Relaxed structures: P21/m MoTe2(001) on P63/mmc Nb2AlC(0001)

3 cells of MoTe2(001) on 8 of Nb2AlC(0001), with [100] along [11-20]; the film is strained by +2.2% and −2.2% in the plane and +0.0% along its normal. The learned potential PET-MAD placed the film on the substrate, for up to three pairs of terminations. DFT then relaxed up to 6 Å on each side of the interface, with the rest of the substrate held and the rest of the film rigid, and the same atoms of each slab alone.

The interface (16 Al, 16 C, 12 Mo, 32 Nb and 24 Te atoms), relaxed in r2SCAN+rVV10:
100
Lattice="6.1932 0 0 0 10.7269 0 0 0 38.4" pbc="T T F"
Al 0.005 1.786 6.74
Al 3.101 1.786 6.74
Al 1.553 4.467 6.74
Al 4.649 4.467 6.74
Al 0.005 7.149 6.74
Al 3.101 7.149 6.74
Al 1.553 9.831 6.74
Al 4.649 9.831 6.74
Nb 1.547 0.892 8.956
Nb 4.644 0.892 8.956
Nb 3.095 3.574 8.956
Nb 6.192 3.574 8.956
Nb 1.547 6.255 8.956
Nb 4.644 6.255 8.956
Nb 3.095 8.937 8.956
Nb 6.192 8.937 8.956
C 3.096 0 10.192
C 6.192 0 10.192
C 1.547 2.682 10.192
C 4.644 2.682 10.192
C 3.096 5.364 10.192
C 6.192 5.364 10.192
C 1.547 8.045 10.192
C 4.644 8.045 10.192
Nb 0 1.788 11.445
Nb 3.097 1.788 11.445
Nb 1.548 4.47 11.445
Nb 4.645 4.47 11.445
Nb 0 7.151 11.445
Nb 3.097 7.151 11.445
Nb 1.548 9.833 11.445
Nb 4.645 9.833 11.445
Al 1.548 0.894 13.675
Al 4.645 0.894 13.675
Al 0 3.576 13.675
Al 3.097 3.576 13.675
Al 1.548 6.257 13.675
Al 4.645 6.257 13.675
Al 0 8.939 13.675
Al 3.097 8.939 13.675
Nb 0.012 1.802 15.922
Nb 3.088 1.798 15.921
Nb 1.543 4.476 15.923
Nb 4.641 4.476 15.917
Nb 3.095 7.153 15.919
Nb 6.192 7.154 15.922
Nb 1.549 9.836 15.907
Nb 4.644 9.836 15.914
C 0.005 0.006 17.163
C 3.085 0.012 17.168
C 1.552 2.685 17.179
C 4.65 2.695 17.17
C 0.002 5.371 17.184
C 3.079 5.357 17.179
C 1.552 8.028 17.171
C 4.645 8.046 17.16
Nb 4.645 0.907 18.319
Nb 1.544 0.88 18.425
Nb 0.011 3.578 18.399
Nb 3.094 3.573 18.4
Nb 1.543 6.247 18.399
Nb 4.628 6.252 18.383
Nb 0.023 8.949 18.381
Nb 3.081 8.948 18.377
Te 4.663 4.507 20.637
Te 4.709 8.079 20.672
Te 1.555 9.82 20.67
Te 4.523 0.917 21.053
Te 1.51 2.691 21.074
Te 1.595 6.266 21.272
Mo 4.011 6.285 22.65
Mo 3.97 2.979 22.705
Mo 4.018 9.582 22.738
Mo 0.09 4.473 22.846
Mo 0.09 1.12 22.935
Mo 0.084 7.913 22.861
Te 2.626 0.94 24.106
Te 2.495 4.55 24.29
Te 2.507 7.995 24.271
Te 5.779 9.866 24.707
Te 5.595 2.774 24.842
Te 5.626 6.243 24.799
Te 2.463 2.717 27.794
Te 2.463 6.293 27.794
Te 2.463 9.868 27.794
Te 5.522 0.931 28.39
Te 5.522 4.506 28.39
Te 5.522 8.082 28.39
Mo 3.079 0.932 29.742
Mo 3.079 4.508 29.742
Mo 3.079 8.084 29.742
Mo 0.846 2.726 29.946
Mo 0.846 6.301 29.946
Mo 0.846 9.877 29.946
Te 4.588 2.726 31.33
Te 4.588 6.301 31.33
Te 4.588 9.877 31.33
Te 1.461 0.936 31.896
Te 1.461 4.512 31.896
Te 1.461 8.087 31.896

The strained slab of P21/m MoTe2(001) alone (12 Mo and 24 Te atoms), relaxed in r2SCAN+rVV10:
36
Lattice="6.1932 0 0 0 10.7269 0 0 0 25.6" pbc="T T F"
Te 4.392 0.907 7.102
Te 4.394 4.483 7.1
Te 4.394 8.058 7.099
Te 1.331 2.695 7.687
Te 1.332 6.27 7.684
Te 1.331 9.846 7.687
Mo 3.787 2.697 9.036
Mo 3.786 6.27 9.034
Mo 3.787 9.844 9.036
Mo 6.008 0.906 9.267
Mo 6.009 4.483 9.266
Mo 6.009 8.058 9.266
Te 2.273 0.907 10.601
Te 2.272 4.483 10.603
Te 2.272 8.058 10.602
Te 5.394 2.695 11.205
Te 5.391 6.27 11.205
Te 5.394 9.845 11.205
Te 2.011 2.691 14.207
Te 2.011 6.267 14.207
Te 2.011 9.842 14.207
Te 5.07 0.905 14.804
Te 5.07 4.481 14.804
Te 5.07 8.056 14.804
Mo 2.626 0.906 16.156
Mo 2.626 4.482 16.156
Mo 2.626 8.058 16.156
Mo 0.394 2.7 16.36
Mo 0.394 6.276 16.36
Mo 0.394 9.851 16.36
Te 4.135 2.7 17.744
Te 4.135 6.275 17.744
Te 4.135 9.851 17.744
Te 1.008 0.91 18.309
Te 1.008 4.486 18.309
Te 1.008 8.061 18.309

The interface (16 Al, 16 C, 12 Mo, 32 Nb and 24 Te atoms), relaxed in r2SCAN+rVV10:
100
Lattice="6.1932 0 0 0 10.7269 0 0 0 38.4" pbc="T T F"
Al 0.005 1.786 6.744
Al 3.101 1.786 6.744
Al 1.553 4.467 6.744
Al 4.649 4.467 6.744
Al 0.005 7.149 6.744
Al 3.101 7.149 6.744
Al 1.553 9.831 6.744
Al 4.649 9.831 6.744
Nb 1.547 0.892 8.96
Nb 4.644 0.892 8.96
Nb 3.095 3.574 8.96
Nb 6.192 3.574 8.96
Nb 1.547 6.255 8.96
Nb 4.644 6.255 8.96
Nb 3.095 8.937 8.96
Nb 6.192 8.937 8.96
C 3.096 0 10.196
C 6.192 0 10.196
C 1.547 2.682 10.196
C 4.644 2.682 10.196
C 3.096 5.364 10.196
C 6.192 5.364 10.196
C 1.547 8.045 10.196
C 4.644 8.045 10.196
Nb 0 1.788 11.449
Nb 3.097 1.788 11.449
Nb 1.548 4.47 11.449
Nb 4.645 4.47 11.449
Nb 0 7.151 11.449
Nb 3.097 7.151 11.449
Nb 1.548 9.833 11.449
Nb 4.645 9.833 11.449
Al 1.548 0.894 13.679
Al 4.645 0.894 13.679
Al 0 3.576 13.679
Al 3.097 3.576 13.679
Al 1.548 6.257 13.679
Al 4.645 6.257 13.679
Al 0 8.939 13.679
Al 3.097 8.939 13.679
Nb 0 1.79 15.918
Nb 3.094 1.791 15.911
Nb 1.556 4.479 15.925
Nb 4.632 4.483 15.925
Nb 0.003 7.158 15.921
Nb 3.101 7.157 15.927
Nb 1.548 9.834 15.923
Nb 4.644 9.835 15.927
C 6.19 0 17.165
C 1.558 2.693 17.173
C 4.639 2.688 17.167
C 3.091 5.366 17.183
C 6.187 5.376 17.173
C 1.564 8.038 17.182
C 4.641 8.052 17.188
C 3.09 10.708 17.176
Nb 6.191 3.588 18.322
Nb 1.562 0.9 18.382
Nb 4.618 0.904 18.386
Nb 3.1 3.56 18.428
Nb 1.548 6.255 18.406
Nb 4.633 6.259 18.399
Nb 0.016 8.931 18.388
Nb 3.099 8.927 18.403
Te 6.166 7.186 20.643
Te 6.118 0.033 20.675
Te 3.082 1.776 20.677
Te 0.106 3.597 21.056
Te 3.118 5.372 21.077
Te 3.036 8.946 21.276
Mo 0.61 1.537 22.745
Mo 0.654 5.654 22.714
Mo 0.619 8.969 22.657
Mo 4.535 7.138 22.845
Mo 4.532 3.797 22.932
Mo 4.549 10.592 22.861
Te 2.001 3.617 24.114
Te 2.134 7.225 24.297
Te 2.127 10.675 24.276
Te 5.035 1.82 24.713
Te 5.211 5.448 24.844
Te 5.185 8.915 24.799
Te 1.697 1.82 27.775
Te 1.697 5.395 27.775
Te 1.697 8.971 27.775
Te 4.82 0.026 28.376
Te 4.82 3.601 28.376
Te 4.82 7.177 28.376
Mo 1.078 0.028 29.721
Mo 1.078 3.603 29.721
Mo 1.078 7.179 29.721
Mo 3.309 1.813 29.934
Mo 3.309 5.389 29.934
Mo 3.309 8.965 29.934
Te 5.761 1.815 31.309
Te 5.761 5.39 31.309
Te 5.761 8.966 31.309
Te 2.689 0.028 31.883
Te 2.689 3.603 31.883
Te 2.689 7.179 31.883

The strained slab of P21/m MoTe2(001) alone (12 Mo and 24 Te atoms), relaxed in r2SCAN+rVV10:
36
Lattice="6.1932 0 0 0 10.7269 0 0 0 25.6" pbc="T T F"
Te 5.948 0.006 7.196
Te 5.948 3.581 7.196
Te 5.948 7.157 7.196
Te 2.81 1.794 7.777
Te 2.81 5.369 7.777
Te 2.81 8.945 7.777
Mo 0.357 1.794 9.132
Mo 0.357 5.369 9.132
Mo 0.357 8.945 9.132
Mo 4.327 0.007 9.355
Mo 4.327 3.583 9.355
Mo 4.327 7.158 9.355
Te 1.872 0.007 10.69
Te 1.872 3.583 10.69
Te 1.872 7.158 10.69
Te 4.929 1.795 11.294
Te 4.929 5.371 11.294
Te 4.929 8.946 11.294
Te 1.518 1.8 14.194
Te 1.518 5.376 14.194
Te 1.518 8.951 14.194
Te 4.64 0.006 14.795
Te 4.64 3.582 14.795
Te 4.64 7.158 14.795
Mo 0.899 0.008 16.14
Mo 0.899 3.584 16.14
Mo 0.899 7.16 16.14
Mo 3.129 1.794 16.353
Mo 3.129 5.37 16.353
Mo 3.129 8.945 16.353
Te 5.581 1.795 17.727
Te 5.581 5.371 17.727
Te 5.581 8.947 17.727
Te 2.51 0.008 18.302
Te 2.51 3.584 18.302
Te 2.51 7.16 18.302

The interface (16 Al, 16 C, 12 Mo, 32 Nb and 24 Te atoms), relaxed in r2SCAN+rVV10:
100
Lattice="6.1932 0 0 0 10.7269 0 0 0 38.4" pbc="T T F"
Nb 0.003 1.786 6.753
Nb 3.099 1.786 6.753
Nb 1.551 4.468 6.753
Nb 4.647 4.468 6.753
Nb 0.003 7.15 6.753
Nb 3.099 7.15 6.753
Nb 1.551 9.832 6.753
Nb 4.647 9.832 6.753
C 1.551 2.679 7.924
C 4.648 2.679 7.924
C 0.003 5.361 7.924
C 3.099 5.361 7.924
C 1.551 8.043 7.924
C 4.648 8.043 7.924
C 0.003 10.724 7.924
C 3.099 10.724 7.924
Nb 1.553 0.893 9.175
Nb 4.649 0.893 9.175
Nb 0.004 3.575 9.175
Nb 3.101 3.575 9.175
Nb 1.553 6.256 9.175
Nb 4.649 6.256 9.175
Nb 0.004 8.938 9.175
Nb 3.101 8.938 9.175
Al 0 1.788 11.411
Al 3.097 1.788 11.411
Al 1.548 4.47 11.411
Al 4.645 4.47 11.411
Al 0 7.151 11.411
Al 3.097 7.151 11.411
Al 1.548 9.833 11.411
Al 4.645 9.833 11.411
Nb 1.548 0.91 13.629
Nb 4.643 0.909 13.633
Nb 3.087 3.586 13.643
Nb 6.186 3.586 13.646
Nb 1.542 6.26 13.643
Nb 4.638 6.26 13.645
Nb 0.003 8.942 13.631
Nb 3.096 8.942 13.626
C 0.003 0.013 14.865
C 3.092 0.017 14.868
C 1.545 2.711 14.894
C 4.641 2.685 14.886
C 3.082 5.376 14.898
C 6.174 5.373 14.894
C 1.551 8.053 14.88
C 4.645 8.052 14.871
Nb 0.01 1.799 16.133
Nb 3.085 1.81 16.149
Nb 4.615 4.463 16.143
Nb 4.642 9.844 16.091
Nb 1.553 9.854 16.115
Nb 1.52 4.516 16.163
Nb 0.003 7.169 16.15
Nb 3.104 7.175 16.152
Al 4.657 0.853 18.197
Al 4.678 6.196 18.243
Al 0.038 8.97 18.228
Al 1.584 0.843 18.345
Al 2.908 3.569 18.345
Al 6.129 3.567 18.292
Al 3.11 8.989 18.272
Al 1.588 6.434 18.375
Te 5.071 2.109 20.546
Te 4.912 9.215 20.548
Te 4.876 5.651 20.835
Te 1.897 0.315 21.116
Te 1.995 3.762 21.22
Te 1.841 7.385 21.171
Mo 4.308 0.211 22.541
Mo 4.379 3.662 22.62
Mo 4.33 7.63 22.583
Mo 0.431 2.051 22.74
Mo 0.459 5.43 22.738
Mo 0.396 9.36 22.684
Te 2.961 5.61 24.066
Te 2.816 9.257 24.133
Te 2.867 2.002 24.177
Te 6.071 7.419 24.573
Te 5.945 0.278 24.68
Te 5.997 3.79 24.747
Te 2.683 0.25 27.713
Te 2.683 3.825 27.713
Te 2.683 7.401 27.713
Te 5.742 2.039 28.31
Te 5.742 5.615 28.31
Te 5.742 9.19 28.31
Mo 3.299 2.041 29.662
Mo 3.299 5.616 29.662
Mo 3.299 9.192 29.662
Mo 1.066 0.259 29.866
Mo 1.066 3.834 29.866
Mo 1.066 7.41 29.866
Te 4.807 0.258 31.25
Te 4.807 3.834 31.25
Te 4.807 7.41 31.25
Te 1.681 2.044 31.816
Te 1.681 5.62 31.816
Te 1.681 9.195 31.816
